Relaxed structures: I4/mmm TiAl3(112) on Cmc21 Ge2ON2(110)

1 cell of TiAl3(112) on 1 of Ge2ON2(110), with [11-1] along [001]; the film is strained by +1.3% and +1.1% in the plane and −0.1% along its normal. The learned potential PET-MAD placed the film on the substrate, for up to three pairs of terminations. DFT then relaxed up to 6 Å on each side of the interface, with the rest of the substrate held and the rest of the film rigid, and the same atoms of each slab alone.

The interface (18 Al, 16 Ge, 16 N, 8 O and 6 Ti atoms), relaxed in r2SCAN+rVV10:
64
Lattice="5.1091 0 0 0 5.4668 0 0 0 44.8" pbc="T T F"
N 0.735 2.428 6.808
Ge 2.362 2.766 7.235
O 3.079 4.341 7.245
N 3.353 1.556 8.082
Ge 0.048 1.735 8.313
Ge 2.573 5.447 8.559
N 0.78 0.107 8.816
O 0.376 2.779 9.729
Ge 0.019 4.463 10.066
N 3.333 4.806 10.086
N 0.777 4.809 11.696
Ge 2.571 5.132 11.722
O 3.016 1.32 12.127
N 3.332 4.025 12.966
Ge 0.016 4.192 13.243
Ge 2.571 2.423 13.426
N 0.777 2.591 13.703
O 0.462 5.295 14.541
Ge 0.016 1.484 14.947
N 3.332 1.806 14.973
N 0.777 1.789 16.585
Ge 2.571 2.111 16.611
O 3.016 3.766 17.016
N 3.332 1.004 17.855
Ge 0.016 1.171 18.132
Ge 2.571 4.87 18.315
N 0.777 5.037 18.591
O 0.462 2.275 19.43
Ge 0.016 3.93 19.836
N 3.333 4.255 19.862
N 0.776 4.223 21.473
Ge 2.576 4.505 21.513
O 3.085 0.633 22.027
N 3.329 3.359 22.718
Ge 0.015 3.487 22.959
Ge 2.578 1.779 23.266
N 0.756 1.859 23.325
O 0.401 4.568 24.331
Ge 0.055 0.901 24.746
N 3.358 1.426 24.898
Al 3.111 0.204 26.517
Al 3.228 2.948 26.451
Ti 0.563 4.458 26.524
Al 0.83 1.758 26.893
Al 1.678 0.337 28.905
Ti 4.202 1.687 28.862
Al 1.712 3.122 28.919
Al 4.257 4.425 28.891
Al 0.2 0.35 31.161
Al 2.754 1.717 31.161
Al 0.2 3.083 31.161
Ti 2.754 4.45 31.161
Al 3.853 0.35 33.439
Ti 1.299 1.717 33.439
Al 3.853 3.083 33.439
Al 1.299 4.45 33.439
Al 2.387 0.354 35.713
Al 4.963 1.717 35.676
Al 2.389 3.08 35.713
Ti 4.933 4.45 35.751
Ti 3.507 1.72 37.925
Al 0.88 0.395 37.974
Al 0.881 3.047 37.972
Al 3.288 4.455 38.026

The slab of Cmc21 Ge2ON2(110) alone (16 Ge, 16 N and 8 O atoms), relaxed in r2SCAN+rVV10:
40
Lattice="5.1091 0 0 0 5.4668 0 0 0 32" pbc="T T F"
N 0.735 2.428 7.035
Ge 2.362 2.766 7.462
O 3.079 4.341 7.472
N 3.353 1.556 8.309
Ge 0.048 1.735 8.54
Ge 2.573 5.447 8.786
N 0.78 0.107 9.043
O 0.376 2.779 9.956
Ge 0.019 4.463 10.293
N 3.333 4.806 10.312
N 0.777 4.809 11.922
Ge 2.571 5.132 11.948
O 3.016 1.32 12.354
N 3.332 4.025 13.193
Ge 0.016 4.192 13.469
Ge 2.571 2.423 13.653
N 0.777 2.591 13.929
O 0.462 5.295 14.768
Ge 0.016 1.484 15.174
N 3.332 1.806 15.2
N 0.777 1.789 16.811
Ge 2.571 2.111 16.837
O 3.016 3.766 17.243
N 3.332 1.004 18.082
Ge 0.016 1.171 18.358
Ge 2.571 4.87 18.541
N 0.777 5.037 18.818
O 0.462 2.275 19.657
Ge 0.016 3.93 20.062
N 3.334 4.255 20.089
N 0.781 4.245 21.698
Ge 2.577 4.593 21.723
O 2.931 0.812 22.06
N 3.339 3.482 22.975
Ge 0.023 3.607 23.226
Ge 2.604 1.853 23.48
N 0.802 2.036 23.715
O 0.552 4.718 24.528
Ge 4.914 0.812 24.553
N 3.279 1.129 24.975

The strained slab of I4/mmm TiAl3(112) alone (18 Al and 6 Ti atoms), relaxed in r2SCAN+rVV10:
24
Lattice="5.1091 0 0 0 5.4668 0 0 0 25.6" pbc="T T F"
Al 0.769 1.705 7.021
Al 3.168 0.284 7.111
Al 3.169 3.124 7.11
Ti 0.568 4.438 7.195
Ti 4.253 1.704 9.327
Al 1.687 0.331 9.382
Al 1.687 3.077 9.382
Al 4.22 4.437 9.42
Al 0.221 0.337 11.662
Al 2.775 1.704 11.662
Al 0.221 3.07 11.662
Ti 2.775 4.437 11.662
Al 3.874 0.337 13.941
Ti 1.32 1.704 13.941
Al 3.874 3.07 13.941
Al 1.32 4.437 13.941
Al 2.408 0.341 16.214
Al 4.984 1.704 16.178
Al 2.41 3.067 16.214
Ti 4.954 4.437 16.252
Ti 3.528 1.707 18.426
Al 0.901 0.382 18.476
Al 0.902 3.034 18.474
Al 3.309 4.442 18.527
